Relaxed structures from a DFT study of these cases:
- bis(ethylcyclopentadienyl)ruthenium adsorbed on a full inhibitor layer of aniline (bound by aniline + OH* → C6H6N* + H2O; 3.6 per nm²) on wurtzite CoO(0001) with 5.7 bridging OH per nm² (a model of cobalt's native oxide)
- the reaction Ru(EtCp)2 → C14H17Ru* + H* (by C-H scission; Ru(EtCp)2 = bis(ethylcyclopentadienyl)ruthenium) at a full inhibitor layer of aniline (bound by aniline + OH* → C6H6N* + H2O; 3.6 per nm²) on wurtzite CoO(0001) with 5.7 bridging OH per nm² (a model of cobalt's native oxide)
- the reaction O-H* + Ru(EtCp)2 → O-Ru(EtCp)* + EtCpH (Ru(EtCp)2 = bis(ethylcyclopentadienyl)ruthenium) at a full inhibitor layer of aniline (bound by aniline + OH* → C6H6N* + H2O; 3.6 per nm²) on wurtzite CoO(0001) with 5.7 bridging OH per nm² (a model of cobalt's native oxide)
- the reaction [C6H5N]H* + Ru(EtCp)2 → [C6H5N]Ru(EtCp)* + EtCpH (Ru(EtCp)2 = bis(ethylcyclopentadienyl)ruthenium) at a full inhibitor layer of aniline (bound by aniline + OH* → C6H6N* + H2O; 3.6 per nm²) on wurtzite CoO(0001) with 5.7 bridging OH per nm² (a model of cobalt's native oxide)
- bis(ethylcyclopentadienyl)ruthenium adsorbed on a full inhibitor layer of aniline (bound by aniline + OH* → C6H6N* + H2O; 3.6 per nm²), less one molecule per cell, on wurtzite CoO(0001) with 5.7 bridging OH per nm² (a model of cobalt's native oxide)
- the reaction Ru(EtCp)2 → C14H17Ru* + H* (by C-H scission, and then H2O leaves to the gas; Ru(EtCp)2 = bis(ethylcyclopentadienyl)ruthenium) at a full inhibitor layer of aniline (bound by aniline + OH* → C6H6N* + H2O; 3.6 per nm²), less one molecule per cell, on wurtzite CoO(0001) with 5.7 bridging OH per nm² (a model of cobalt's native oxide)
- the reaction [C6H6N]* + Ru(EtCp)2 → EtCp* + [C6H6N]Ru(EtCp) (Ru(EtCp)2 = bis(ethylcyclopentadienyl)ruthenium) at a full inhibitor layer of aniline (bound by aniline + OH* → C6H6N* + H2O; 3.6 per nm²), less one molecule per cell, on wurtzite CoO(0001) with 5.7 bridging OH per nm² (a model of cobalt's native oxide)
- the reaction O-H* + Ru(EtCp)2 → O-Ru(EtCp)* + EtCpH (Ru(EtCp)2 = bis(ethylcyclopentadienyl)ruthenium) at a full inhibitor layer of aniline (bound by aniline + OH* → C6H6N* + H2O; 3.6 per nm²), less one molecule per cell, on wurtzite CoO(0001) with 5.7 bridging OH per nm² (a model of cobalt's native oxide)

They can include metastable forms and reference structures, such as a clean host or a free molecule. Learned potentials proposed many of the starting structures, and made any amorphous part.

A slab (C38Co48H54N4O52Ru), relaxed in r2SCAN+rVV10 with the first 40 atoms held:
197
Lattice="12.7368 0 0 -6.3684 11.0304 0 0 0 32.5" pbc="T T F"
H 1.754 0.906 6.001
H 8.122 0.905 6.001
H 0.161 3.662 6
H 6.529 3.664 6.001
H -1.429 6.42 6.001
H 4.937 6.42 6.001
H -3.023 9.176 6.001
H 3.343 9.177 6.001
O 1.616 0.841 6.953
O 7.983 0.842 6.953
O 4.662 0.851 7.036
O 11.029 0.853 7.035
O 0.023 3.599 6.952
O 3.07 3.609 7.035
O 6.391 3.6 6.953
O 9.437 3.61 7.036
O -1.568 6.356 6.953
O 1.477 6.366 7.036
O 4.799 6.357 6.953
O 7.845 6.368 7.035
O -3.161 9.113 6.953
O -0.115 9.124 7.035
O 3.206 9.114 6.953
O 6.253 9.125 7.036
Co -0.131 1.685 7.573
Co 6.237 1.686 7.574
Co -1.722 4.443 7.574
Co 4.645 4.444 7.574
Co -3.314 7.199 7.574
Co 3.053 7.201 7.574
Co -4.906 9.958 7.574
Co 1.461 9.959 7.574
Co 3.227 1.888 7.74
Co 9.595 1.89 7.74
Co 1.635 4.645 7.739
Co 8.002 4.647 7.74
Co 0.044 7.403 7.741
Co 6.411 7.405 7.739
Co -1.549 10.16 7.74
Co 4.818 10.162 7.739
O 6.336 1.841 9.519
O -0.092 1.855 9.529
O 4.684 4.523 9.538
O -3.214 7.408 9.529
O 3.206 7.402 9.512
O 1.527 10.029 9.543
O -4.828 10.195 9.499
O -1.651 4.557 9.56
O 3.186 1.817 9.703
O 9.485 1.866 9.662
O 1.545 4.549 9.702
O 7.931 4.623 9.695
O -0.004 7.313 9.684
O 6.372 7.346 9.668
O -1.617 10.096 9.688
O 4.731 10.113 9.671
Co 7.902 0.871 10.14
Co 4.749 6.384 10.115
Co 1.491 0.966 10.238
Co 6.309 3.664 10.207
Co -1.67 6.418 10.17
Co 1.647 6.429 10.216
Co -3.295 9.253 10.238
Co 11.078 0.938 10.321
Co -0.075 3.626 10.313
Co 7.985 6.478 10.337
Co 3.146 9.197 10.274
Co 6.376 9.234 10.257
Co 4.795 0.908 10.356
Co 3.133 3.642 10.397
Co 9.498 3.673 10.378
Co -0.063 9.155 10.353
O 4.902 6.226 12.035
O 8.022 0.661 12.052
O -1.573 6.397 12.133
O 1.883 6.52 12.145
O -3.4 9.374 12.143
O 10.944 0.877 12.206
O 1.474 1.132 12.152
O 6.377 3.629 12.152
O 6.434 9.172 12.161
O 4.942 0.911 12.299
O -0.041 3.636 12.303
O 8.075 6.543 12.309
O 3.285 9.198 12.264
O 3.02 3.649 12.419
O 9.382 3.627 12.351
O -0.158 9.053 12.371
Co -1.703 4.52 12.523
Co 1.558 9.872 12.525
Co 3.184 1.727 12.776
Co 6.608 1.782 12.765
Co 4.756 4.485 12.756
Co 0.113 7.168 12.793
Co 3.508 7.353 12.776
Co 6.368 7.35 12.778
Co -3.049 7.581 12.752
Co 1.449 4.746 12.899
Co 7.855 4.706 12.935
Co 4.926 10.126 13.031
Co -0.173 1.735 13.104
Co -1.797 10.074 13.145
Co -4.943 10.363 13.06
Co 9.428 1.657 13.151
O 3.152 0.207 14.11
O 4.909 7.909 14.109
O 6.251 10.985 14.188
H 5.418 3.278 14.343
N 7.793 1.99 14.435
N 0.673 6.069 14.403
N -2.194 8.339 14.416
H -4.86 8.576 14.426
O 11.058 2.175 14.46
H -1.883 5.195 14.466
H 1.481 10.332 14.531
H 1.56 6.464 14.718
H -1.28 7.996 14.704
H 7.789 2.95 14.784
N 7.377 5.082 14.808
H -1.703 3.045 14.877
C 5.128 4.156 14.929
H 3.723 10.728 14.935
H 4.924 7.534 14.996
H 3.201 0.212 15.07
H 3.138 3.432 15.187
H 2.056 1.895 15.28
H 7.967 5.759 15.287
C 0.884 10.802 15.321
C 7.242 1.173 15.423
C 6.18 4.99 15.427
C -1.402 5.297 15.444
C -4.411 8.468 15.412
C -0.108 5.835 15.534
C -3.018 8.339 15.537
C 3.885 4.109 15.577
Ru 12.152 1.009 15.986
C 4.025 10.808 15.982
C 1.446 1.762 16.157
H 0.343 8.919 16.168
H 9.651 1.841 16.34
H 6.431 8.578 16.349
C 0.285 9.997 16.277
H 0.438 3.73 16.376
H 9.617 4.529 16.462
C 7.489 8.428 16.511
H 2.974 8.992 16.482
C 6.637 1.719 16.57
C -2.126 4.953 16.576
C 5.898 5.685 16.633
C 10.091 0.941 16.748
C 0.589 2.728 16.737
H 6.643 2.795 16.704
C 3.616 4.863 16.699
H -4.533 10.65 16.739
C 0.37 6.126 16.823
C -2.518 8.156 16.835
C 1.299 0.54 16.904
H 1.342 6.596 16.919
H 4.658 8.916 16.949
C 3.805 9.6 16.872
H -1.455 8.013 16.966
H 6.701 6.24 17.096
H 2.658 4.791 17.196
C 4.661 5.626 17.24
C -0.351 10.56 17.378
C 6.03 0.913 17.519
C -0.083 2.125 17.83
C -1.597 5.171 17.844
C -4.733 8.214 17.786
C -3.358 8.08 17.933
C 0.363 0.766 17.955
C -0.354 5.784 17.956
C 9.783 0.505 18.109
H -0.831 9.937 18.12
H 4.511 6.164 18.171
C 3.453 10.196 18.21
H 5.562 1.375 18.382
H -0.81 2.604 18.467
H 2.554 7.552 18.497
H 7.351 8.144 18.647
H -2.166 4.905 18.726
H 6.203 9.905 18.779
H 9.548 1.181 18.925
H 0.062 6.002 18.934
H -2.93 7.902 18.914
H 1.264 8.657 18.973
C -6.272 10.906 19.123
C 2.234 8.254 19.27
C 3.259 9.376 19.44
H -4.186 10.453 19.517
H 11.968 0.251 19.671
H 4.22 8.927 19.73
C -5.055 10.844 20.048
H 2.11 7.692 20.198
H 2.966 10.031 20.266
H 1.567 0.809 20.42
H -5.25 10.2 20.909

A slab (C31Co48H44N4O52Ru), relaxed in r2SCAN+rVV10 with the first 40 atoms held:
180
Lattice="12.7368 0 0 -6.3684 11.0304 0 0 0 32.5" pbc="T T F"
H 1.754 0.906 6.001
H 8.122 0.905 6.001
H 0.161 3.662 6
H 6.529 3.664 6.001
H -1.429 6.42 6.001
H 4.937 6.42 6.001
H -3.023 9.176 6.001
H 3.343 9.177 6.001
O 1.616 0.841 6.953
O 7.983 0.842 6.953
O 4.662 0.851 7.036
O 11.029 0.853 7.035
O 0.023 3.599 6.952
O 3.07 3.609 7.035
O 6.391 3.6 6.953
O 9.437 3.61 7.036
O -1.568 6.356 6.953
O 1.477 6.366 7.036
O 4.799 6.357 6.953
O 7.845 6.368 7.035
O -3.161 9.113 6.953
O -0.115 9.124 7.035
O 3.206 9.114 6.953
O 6.253 9.125 7.036
Co -0.131 1.685 7.573
Co 6.237 1.686 7.574
Co -1.722 4.443 7.574
Co 4.645 4.444 7.574
Co -3.314 7.199 7.574
Co 3.053 7.201 7.574
Co -4.906 9.958 7.574
Co 1.461 9.959 7.574
Co 3.227 1.888 7.74
Co 9.595 1.89 7.74
Co 1.635 4.645 7.739
Co 8.002 4.647 7.74
Co 0.044 7.403 7.741
Co 6.411 7.405 7.739
Co -1.549 10.16 7.74
Co 4.818 10.162 7.739
O 6.322 1.829 9.524
O -0.093 1.885 9.508
O 4.689 4.514 9.536
O -3.231 7.392 9.539
O 3.221 7.395 9.517
O 1.541 9.997 9.55
O -4.818 10.165 9.498
O -1.66 4.587 9.557
O 3.208 1.813 9.696
O 9.451 1.887 9.652
O 1.555 4.575 9.695
O 7.892 4.637 9.695
O 0.002 7.34 9.692
O 6.373 7.326 9.675
O -1.579 10.083 9.703
O 4.746 10.111 9.671
Co 7.891 0.839 10.114
Co 1.497 0.964 10.147
Co 4.748 6.368 10.134
Co 11.063 0.957 10.24
Co 6.296 3.645 10.232
Co -1.66 6.448 10.178
Co 1.652 6.454 10.232
Co -3.263 9.242 10.227
Co -0.073 3.665 10.275
Co 9.474 3.707 10.342
Co 3.161 9.191 10.309
Co 6.378 9.207 10.255
Co 4.796 0.892 10.386
Co 3.13 3.644 10.381
Co 7.975 6.474 10.391
Co -0.025 9.164 10.439
O 7.993 0.648 12.016
O 1.447 1.122 12.046
O 10.928 0.959 12.131
O 4.881 6.152 12.056
O -1.562 6.443 12.143
O -3.394 9.349 12.138
O 6.36 3.574 12.181
O -0.035 3.689 12.249
O 1.867 6.55 12.166
O 6.394 9.117 12.171
O 4.887 0.891 12.345
O 9.381 3.705 12.316
O 3.297 9.201 12.286
O 2.982 3.644 12.387
O 8.056 6.521 12.376
O -0.126 9.087 12.442
Co -1.684 4.571 12.533
Co 3.101 1.728 12.769
Co 6.586 1.72 12.769
Co 4.722 4.404 12.789
Co 3.517 7.344 12.783
Co 6.313 7.297 12.821
Co -3.051 7.568 12.793
Co 1.573 9.933 12.782
Co 1.45 4.767 12.916
Co 0.119 7.195 12.857
Co 4.925 10.213 12.892
Co -0.156 1.805 12.959
Co 9.399 1.777 12.994
Co 7.816 4.668 12.989
Co -4.95 10.346 12.953
Co -1.843 10.088 13.192
O 12.65 0.027 14.052
O 3.038 0.254 14.116
O 4.869 7.746 14.209
N 7.904 1.863 14.407
O 11.085 2.232 14.36
H 5.479 2.902 14.358
H -1.925 5.247 14.429
N 0.662 6.017 14.438
H -4.857 8.539 14.364
N -2.192 8.402 14.459
H 3.056 10.708 14.458
N 7.178 4.962 14.837
H 1.541 6.405 14.781
H -1.275 8.097 14.78
H 7.68 2.705 14.935
H -1.731 3.054 14.861
C 5.061 3.745 14.907
H 4.875 7.123 14.949
C 2.086 10.591 14.948
H 2.687 0.231 15.012
H 3.173 2.751 15.123
C 7.667 0.722 15.158
H 7.645 5.727 15.32
C 5.96 4.752 15.389
C -1.459 5.29 15.419
C -4.45 8.416 15.366
C 3.793 3.567 15.488
C -0.137 5.747 15.55
H 2.525 8.575 15.525
C -3.058 8.368 15.552
Ru -0.51 1.079 15.733
C 1.844 9.411 15.665
C 6.645 0.646 16.125
H 6.344 8.331 16.201
H 6.037 1.525 16.316
H 9.472 4.648 16.368
C 7.403 8.258 16.416
C 3.339 4.379 16.504
C -2.249 5.001 16.523
C 5.482 5.522 16.489
C 0.813 9.357 16.588
H 2.075 1.715 16.829
C 0.046 10.504 16.819
H 2.357 4.236 16.933
C 0.326 5.96 16.86
H 6.16 6.234 16.939
C -2.605 8.213 16.871
C 4.22 5.345 17.015
H 1.336 6.33 16.997
H -1.539 8.151 17.049
C 1.051 1.491 17.092
H 0.088 3.517 17.072
C -0.004 2.46 17.244
H 0.626 8.455 17.153
C 0.531 0.206 17.406
H -5.283 10.317 17.414
H 4.78 9.402 17.462
C 11.555 1.764 17.638
H -0.75 10.474 17.555
C 11.867 0.359 17.682
C 7.872 8.043 17.71
H 3.53 10.606 17.719
H 10.58 2.196 17.807
C -1.759 5.195 17.809
H 3.917 5.957 17.859
C -3.491 8.041 17.924
C -0.473 5.697 17.965
C 4.534 10.305 18.031
H 7.182 7.916 18.536
H -2.377 4.979 18.67
H -3.098 7.885 18.923
H -0.074 5.868 18.959
C 4.543 9.996 19.531
H 3.827 9.207 19.77
H 5.534 9.671 19.854
H 4.279 10.882 20.111

A slab (C24Co48H36N4O52), relaxed in r2SCAN+rVV10 with the first 40 atoms held:
164
Lattice="12.7368 0 0 -6.3684 11.0304 0 0 0 27.5" pbc="T T F"
H 1.754 0.906 6
H 8.122 0.905 6.001
H 0.161 3.662 6
H 6.529 3.664 6.001
H -1.429 6.42 6.001
H 4.937 6.42 6
H -3.023 9.176 6.001
H 3.343 9.177 6.001
O 1.616 0.841 6.953
O 7.983 0.842 6.953
O 4.662 0.851 7.036
O 11.029 0.853 7.035
O 0.023 3.599 6.952
O 3.07 3.609 7.035
O 6.391 3.6 6.953
O 9.437 3.61 7.036
O -1.568 6.356 6.953
O 1.477 6.366 7.035
O 4.799 6.357 6.953
O 7.845 6.368 7.035
O -3.161 9.113 6.953
O -0.115 9.124 7.035
O 3.206 9.114 6.953
O 6.253 9.125 7.036
Co -0.131 1.685 7.573
Co 6.237 1.686 7.574
Co -1.722 4.443 7.574
Co 4.645 4.444 7.574
Co -3.314 7.199 7.574
Co 3.053 7.201 7.574
Co -4.906 9.958 7.574
Co 1.461 9.959 7.574
Co 3.227 1.888 7.74
Co 9.595 1.89 7.74
Co 1.635 4.645 7.739
Co 8.002 4.647 7.74
Co 0.044 7.403 7.741
Co 6.411 7.405 7.739
Co -1.549 10.16 7.74
Co 4.818 10.162 7.739
O -0.05 1.841 9.54
O 6.369 1.881 9.501
O 4.715 4.526 9.528
O 3.186 7.345 9.491
O -3.197 7.366 9.536
O 1.499 10.047 9.524
O -4.768 10.112 9.515
O -1.69 4.6 9.554
O 3.166 1.837 9.682
O 9.56 1.842 9.691
O 1.577 4.573 9.681
O 7.947 4.612 9.697
O -0.031 7.334 9.715
O 6.347 7.402 9.68
O -1.568 10.099 9.707
O 4.78 10.186 9.68
Co 7.924 0.883 10.103
Co 4.747 6.375 10.113
Co 3.159 9.199 10.084
Co 1.539 0.906 10.203
Co -0.078 3.684 10.175
Co 6.321 3.68 10.242
Co -3.217 9.192 10.249
Co 4.802 0.957 10.271
Co -1.665 6.42 10.281
Co 1.619 6.434 10.268
Co 7.959 6.478 10.287
Co 6.383 9.277 10.318
Co 11.142 0.971 10.444
Co 3.155 3.663 10.396
Co 9.506 3.664 10.397
Co -0.016 9.163 10.436
O 7.901 0.688 12.003
O 4.83 6.228 12.042
O 3.228 9.085 11.986
O 1.547 0.851 12.13
O -0.116 3.727 12.12
O 4.866 1.054 12.198
O 6.372 3.661 12.187
O 1.754 6.433 12.197
O 7.892 6.552 12.249
O -3.167 9.156 12.186
O -1.653 6.393 12.266
O 6.407 9.357 12.258
O 11.104 0.987 12.415
O 9.372 3.564 12.375
O 3.079 3.658 12.357
O -0.058 9.078 12.479
Co -1.742 4.528 12.726
Co 3.363 7.324 12.701
Co 6.223 7.444 12.665
Co 1.679 9.945 12.732
Co 6.53 1.808 12.792
Co 0.035 1.887 12.761
Co 4.752 4.493 12.832
Co -1.65 10.223 12.826
Co 7.859 4.72 12.927
Co 0.057 7.14 12.901
Co 3.087 1.789 12.998
Co -3.221 7.38 12.975
Co 4.694 10.085 12.987
Co -4.683 10.161 13.027
Co 9.261 1.639 13.115
Co 1.445 4.614 13.062
O 4.74 8.111 13.968
O 3.407 0.114 14.072
O 1.337 2.661 14.1
O 3.056 10.725 14.054
H -0.989 3.742 14.368
N 7.66 2.074 14.467
N 0.582 5.881 14.482
H 7.179 8.347 14.454
H 7.75 3.061 14.725
H 5.49 3.325 14.653
H 0.353 10.592 14.652
N 7.471 5.127 14.818
H 1.322 6.414 14.939
N -3.079 7.624 14.904
H 4.795 7.829 14.89
H 3.329 0.004 15.026
H 1.22 2.503 15.041
C 5.191 4.309 15.018
H 2.891 10.69 15.001
C -5 9.053 15.064
C -1.267 4.463 15.15
H 8.107 5.829 15.197
H 3.153 3.707 15.317
H 6.06 10.382 15.285
C 6.239 5.235 15.354
C -0.374 5.52 15.421
H -2.24 7.337 15.398
C -3.722 8.627 15.538
C 6.909 0.043 15.61
C 7.371 1.369 15.637
C 3.901 4.456 15.559
C -5.673 10.142 15.631
H 9.798 3.294 15.797
C -2.288 4.128 16.034
C 5.9 6.253 16.291
C 3.587 5.51 16.399
H 6.679 6.937 16.613
C -0.521 6.184 16.652
C -3.207 9.332 16.656
H -0.041 9.339 16.705
C -5.093 10.874 16.66
H 2.59 5.612 16.811
C 4.618 6.381 16.787
C 0.3 10.366 16.778
C 7.512 1.97 16.902
H 0.172 6.982 16.902
H 7.812 3.012 16.951
H 0.769 0.698 17.09
H -2.26 9.02 17.08
C -2.448 4.831 17.22
C -3.87 10.429 17.181
C -1.54 5.842 17.53
H 4.409 7.172 17.501
H 9.492 4.579 17.908
H -3.419 10.961 18.011
C 0.475 10.964 18.021
C 7.25 1.264 18.067
H -1.633 6.379 18.468
H 0.284 10.413 18.933
H 7.366 1.761 19.024

A slab (C24Co48H36N4O52), relaxed in r2SCAN+rVV10 with the first 40 atoms held:
164
Lattice="12.7368 0 0 -6.3684 11.0304 0 0 0 27.5" pbc="T T F"
H 1.754 0.906 6
H 8.122 0.905 6.001
H 0.161 3.662 6
H 6.529 3.664 6.001
H -1.429 6.42 6.001
H 4.937 6.42 6
H -3.023 9.176 6.001
H 3.343 9.177 6.001
O 1.616 0.841 6.953
O 7.983 0.842 6.953
O 4.662 0.851 7.036
O 11.029 0.853 7.035
O 0.023 3.599 6.952
O 3.07 3.609 7.035
O 6.391 3.6 6.953
O 9.437 3.61 7.036
O -1.568 6.356 6.953
O 1.477 6.366 7.035
O 4.799 6.357 6.953
O 7.845 6.368 7.035
O -3.161 9.113 6.953
O -0.115 9.124 7.035
O 3.206 9.114 6.953
O 6.253 9.125 7.036
Co -0.131 1.685 7.573
Co 6.237 1.686 7.574
Co -1.722 4.443 7.574
Co 4.645 4.444 7.574
Co -3.314 7.199 7.574
Co 3.053 7.201 7.574
Co -4.906 9.958 7.574
Co 1.461 9.959 7.574
Co 3.227 1.888 7.74
Co 9.595 1.89 7.74
Co 1.635 4.645 7.739
Co 8.002 4.647 7.74
Co 0.044 7.403 7.741
Co 6.411 7.405 7.739
Co -1.549 10.16 7.74
Co 4.818 10.162 7.739
O -0.094 1.861 9.538
O 6.339 1.857 9.513
O -1.707 4.602 9.536
O 4.686 4.566 9.532
O 3.203 7.343 9.497
O -3.141 7.371 9.501
O 1.523 10.041 9.529
O -4.801 10.098 9.523
O 3.175 1.835 9.683
O 9.549 1.829 9.702
O 1.535 4.58 9.681
O 7.934 4.601 9.68
O -0.003 7.354 9.714
O 6.349 7.405 9.681
O -1.522 10.142 9.709
O 4.829 10.168 9.701
Co 1.513 0.925 10.13
Co 7.908 0.874 10.113
Co -3.181 9.207 10.139
Co 3.187 9.198 10.093
Co -0.11 3.69 10.207
Co 6.294 3.682 10.181
Co 4.763 6.404 10.189
Co 7.988 6.494 10.212
Co -1.624 6.425 10.268
Co 1.634 6.443 10.286
Co 4.786 0.968 10.363
Co 3.119 3.672 10.363
Co 9.485 3.657 10.372
Co 6.39 9.231 10.422
Co 11.127 0.951 10.467
Co 0.004 9.171 10.463
O 7.862 0.686 12.02
O 3.24 9.105 11.999
O 1.478 0.917 12.052
O 6.336 3.685 12.124
O 4.876 6.281 12.118
O 8.048 6.574 12.124
O -3.103 9.136 12.062
O -0.189 3.777 12.169
O 1.771 6.443 12.21
O 4.802 1.068 12.316
O 3.017 3.65 12.325
O -1.573 6.394 12.251
O 11.083 0.948 12.447
O 9.279 3.561 12.41
O 6.434 9.231 12.394
Co -1.892 4.549 12.481
O -0.067 9.078 12.507
Co 4.687 4.49 12.702
Co 3.379 7.35 12.731
Co 1.671 9.936 12.735
Co -4.641 10.163 12.704
Co -0.024 1.923 12.774
Co 6.516 1.858 12.766
Co 7.764 4.798 12.886
Co -1.68 10.198 12.871
Co 3.009 1.802 13.049
Co 0.088 7.139 12.995
Co 6.393 7.283 13.005
Co -3.15 7.422 12.952
Co 1.408 4.628 13.078
Co 4.703 10.037 13.074
Co 9.241 1.611 13.15
O -3.227 10.982 14.018
O 1.322 2.658 14.105
O 4.688 8.132 14.052
O 3.006 10.713 14.09
N 7.686 2.164 14.446
H 5.398 3.624 14.367
N 7.002 5.774 14.479
N 0.713 5.922 14.542
H 0.344 10.697 14.524
H 7.588 8.871 14.621
H 7.834 3.14 14.708
H -1.2 4.081 14.675
H 1.545 6.432 14.843
N -2.905 7.449 14.85
H 1.126 2.639 15.046
C 5.046 4.433 15.021
H 7.713 6.317 14.969
H 4.663 7.972 15.002
H 2.824 10.696 15.034
H -3.347 10.801 14.958
H -2.162 6.866 15.223
C 5.945 5.48 15.323
C 6.61 0.214 15.46
C 7.121 1.519 15.557
H 3.268 3.364 15.555
C -0.989 4.559 15.631
C -4.717 8.867 15.621
C 0.011 5.541 15.693
C 3.913 4.2 15.803
C -3.545 8.117 15.86
H -0.823 9.639 16.394
H 6.49 10.149 16.387
C 5.679 6.242 16.478
C -0.417 10.638 16.52
C -5.353 9.581 16.628
H 10.273 3.415 16.678
C 6.972 2.175 16.789
C -1.691 4.173 16.765
H 6.375 7.027 16.76
H 7.343 3.191 16.893
C 3.635 5.001 16.897
C 0.288 6.108 16.947
H 1.053 6.875 17.019
C 4.544 6.007 17.237
C -3.087 8.085 17.198
H -2.207 7.493 17.429
H 2.754 4.824 17.5
C 5.791 0.283 17.725
C 6.312 1.568 17.848
C -4.868 9.556 17.931
C -1.398 4.735 18.002
C -0.398 5.701 18.082
H 4.367 6.615 18.118
C -3.735 8.785 18.2
H -1.11 10.849 18.546
H -5.363 10.109 18.719
H 6.19 2.116 18.776
H -1.94 4.43 18.889
H -0.158 6.153 19.038
H -3.348 8.733 19.212

A slab (C38Co48H54N4O52Ru), relaxed in r2SCAN+rVV10 with the first 40 atoms held:
197
Lattice="12.7368 0 0 -6.3684 11.0304 0 0 0 32.5" pbc="T T F"
H 1.754 0.906 6.001
H 8.122 0.905 6.001
H 0.161 3.662 6
H 6.529 3.664 6.001
H -1.429 6.42 6.001
H 4.937 6.42 6.001
H -3.023 9.176 6.001
H 3.343 9.177 6.001
O 1.616 0.841 6.953
O 7.983 0.842 6.953
O 4.662 0.851 7.036
O 11.029 0.853 7.035
O 0.023 3.599 6.952
O 3.07 3.609 7.035
O 6.391 3.6 6.953
O 9.437 3.61 7.036
O -1.568 6.356 6.953
O 1.477 6.366 7.036
O 4.799 6.357 6.953
O 7.845 6.368 7.035
O -3.161 9.113 6.953
O -0.115 9.124 7.035
O 3.206 9.114 6.953
O 6.253 9.125 7.036
Co -0.131 1.685 7.573
Co 6.237 1.686 7.574
Co -1.722 4.443 7.574
Co 4.645 4.444 7.574
Co -3.314 7.199 7.574
Co 3.053 7.201 7.574
Co -4.906 9.958 7.574
Co 1.461 9.959 7.574
Co 3.227 1.888 7.74
Co 9.595 1.89 7.74
Co 1.635 4.645 7.739
Co 8.002 4.647 7.74
Co 0.044 7.403 7.741
Co 6.411 7.405 7.739
Co -1.549 10.16 7.74
Co 4.818 10.162 7.739
O -0.086 1.863 9.51
O 6.323 1.893 9.504
O 4.716 4.602 9.529
O -1.726 4.672 9.549
O 3.113 7.316 9.513
O -4.772 10.07 9.53
O 1.575 10.1 9.51
O -3.191 7.36 9.586
O 3.194 1.81 9.665
O 9.593 1.898 9.676
O 1.545 4.528 9.672
O 7.94 4.625 9.696
O -0.035 7.306 9.709
O 6.318 7.375 9.692
O -1.612 10.092 9.691
O 4.761 10.098 9.686
Co 7.933 0.951 10.024
Co 1.518 0.905 10.053
Co -0.162 3.711 10.144
Co 6.306 3.712 10.223
Co 4.688 6.435 10.233
Co 3.149 9.13 10.201
Co 4.809 0.922 10.285
Co 11.131 0.91 10.341
Co 3.173 3.66 10.294
Co 1.583 6.386 10.314
Co 7.939 6.48 10.332
Co -3.217 9.173 10.323
Co 0.005 9.174 10.285
Co 9.513 3.721 10.426
Co -1.653 6.435 10.418
Co 6.375 9.228 10.36
O 7.962 0.981 11.935
O 1.475 1.01 11.964
O -0.245 3.737 12.087
O 3.129 8.982 12.109
O 4.861 0.96 12.243
O 6.327 3.71 12.158
O 4.644 6.405 12.155
O 0.025 9.205 12.246
O 11.104 0.819 12.297
O 3.147 3.561 12.272
O 1.624 6.2 12.256
O 7.852 6.554 12.295
O -3.154 9.255 12.31
O 6.429 9.343 12.317
O 9.426 3.662 12.39
O -1.539 6.424 12.415
Co 1.678 10.192 12.54
Co -0.101 1.883 12.603
Co 3.166 1.687 12.747
Co 1.456 4.372 12.747
Co 6.521 1.885 12.801
Co 4.732 4.619 12.759
Co 6.188 7.444 12.812
Co 0.158 7.314 12.91
Co -1.531 10.17 12.894
Co -4.716 10.327 12.872
Co 9.439 1.755 12.969
Co 7.849 4.693 12.985
Co -3.218 7.395 12.976
Co 4.639 9.985 13.031
Co -1.684 4.558 13.159
Co 3.094 7.294 13.198
O 2.914 10.903 13.984
O 4.745 8.158 14.116
O 2.434 0.579 14.265
O 0.936 2.705 14.261
H 1.694 8.856 14.318
H 5.128 3.43 14.432
N 1.403 7.88 14.419
H 11.157 1.56 14.538
H 1.512 1.923 14.531
H 7.477 8.735 14.454
H 0.02 10.246 14.536
N 6.881 1.821 14.705
H 8.907 0.089 14.845
C 4.947 4.413 14.883
N 7.326 4.936 14.853
N -3.071 7.327 14.888
H 2.952 0.265 15.022
H 0.353 2.952 15.037
C -1.882 3.765 15.023
C 10.678 2.319 15.148
H 7.123 2.72 15.119
H 2.836 4.058 15.071
H 4.898 8.048 15.062
C -0.667 10.793 15.186
H -2.259 6.863 15.278
C 3.672 4.643 15.443
C 6.1 5.101 15.39
H 8.013 5.483 15.364
C 6.008 1.123 15.48
C 7.704 8.584 15.508
H -0.206 6.069 15.571
C 1.126 7.752 15.783
H -1.728 9.03 15.76
C -3.882 7.838 15.851
C -1.581 10.081 15.965
H 5.987 9.682 16.147
C 10.185 4.269 16.193
C 9.887 2 16.302
C 0.222 6.795 16.261
H 2.438 9.353 16.362
H -2.636 5.31 16.46
C 3.484 5.548 16.464
C 5.879 5.953 16.508
C 6.853 9.106 16.465
H 9.583 1.017 16.638
C 5.357 1.698 16.599
H 1.987 2.902 16.682
C 1.706 8.631 16.716
H 5.587 2.723 16.864
H 2.5 5.743 16.864
Ru -1.015 2.884 16.978
C 9.563 3.222 16.954
C 4.618 6.174 17.011
H 6.736 6.436 16.961
C -2.277 10.703 16.995
H 0.754 0.537 17.099
C -3.638 7.676 17.235
C 4.41 0.995 17.316
C 1.17 2.722 17.362
C 0.531 1.467 17.6
C -0.132 6.771 17.603
H -2.733 7.172 17.55
H -3.008 10.156 17.572
H 7.615 3.355 17.74
C 7.094 8.897 17.822
H -0.843 6.023 17.937
H 4.499 6.847 17.854
H 3.906 1.48 18.145
C 8.643 3.337 18.127
C 1.355 8.593 18.055
C -4.506 8.182 18.188
C 0.622 3.678 18.261
H 0.922 4.709 18.342
H 8.632 5.475 18.457
C 0.419 7.669 18.511
H 6.418 9.281 18.572
H 4.894 10.83 18.573
C -0.426 1.646 18.651
H 8.717 2.42 18.72
H 1.806 9.297 18.746
C 8.857 4.56 19.004
C -0.356 3.019 19.056
H -4.286 8.021 19.239
C 11.465 0.596 19.295
H 9.892 4.621 19.349
H 10.495 1.024 19.564
H 0.125 7.648 19.553
H -0.945 3.466 19.844
H 8.203 4.529 19.877
H -5.982 10.657 20.316
C 12.133 0.023 20.548
H 5.165 10.25 20.982
H 12.259 0.8 21.304
